Relaxed point defects in Pt2SiGe (Pmn21)

Each is one defect in a periodic cell, named by the atoms that it adds and removes. Nearby atoms may have rearranged, and its site needn't be the most stable one. Unless it was free, the lattice is the bulk crystal's, which may come from another functional.

One interstitial H atom (Ge8HPt16Si8), relaxed in r2SCAN with the lattice free:
33
Lattice="0.0754 5.7818 -5.9962 -7.287 5.6999 0.0095 -14.4285 22.9759 0.0303" pbc="T T T"
Si -5.302 11.935 -5.528
Si -8.914 17.655 -5.487
Si -12.534 23.412 -5.466
Si -16.169 29.124 -5.489
Pt -3.717 10.143 -4.799
Pt -7.303 15.841 -4.819
Pt -10.883 21.617 -4.845
Pt -14.544 27.295 -4.817
Pt -7.149 12.782 -4.2
Pt -10.68 18.602 -4.157
Pt -3.496 7.083 -4.14
Pt -14.316 24.309 -4.129
Ge -5.484 8.998 -3.488
Ge -9.079 14.718 -3.483
Ge -12.658 20.543 -3.494
Ge -16.32 26.195 -3.482
H -6.081 12.201 -2.976
Si -7.455 10.926 -2.501
Si -10.916 16.831 -2.481
Si -14.549 22.549 -2.477
Si -18.162 28.294 -2.465
Pt -5.304 7.138 -1.839
Pt -8.919 12.83 -1.836
Pt -12.402 18.72 -1.785
Pt -16.117 24.369 -1.802
Pt -16.439 21.596 -1.15
Pt -9.281 10.091 -1.116
Pt -12.861 15.911 -1.147
Pt -20.064 27.353 -1.123
Ge -7.196 8.222 -0.507
Ge -10.816 13.967 -0.509
Ge -14.43 19.676 -0.506
Ge -17.975 25.463 -0.397
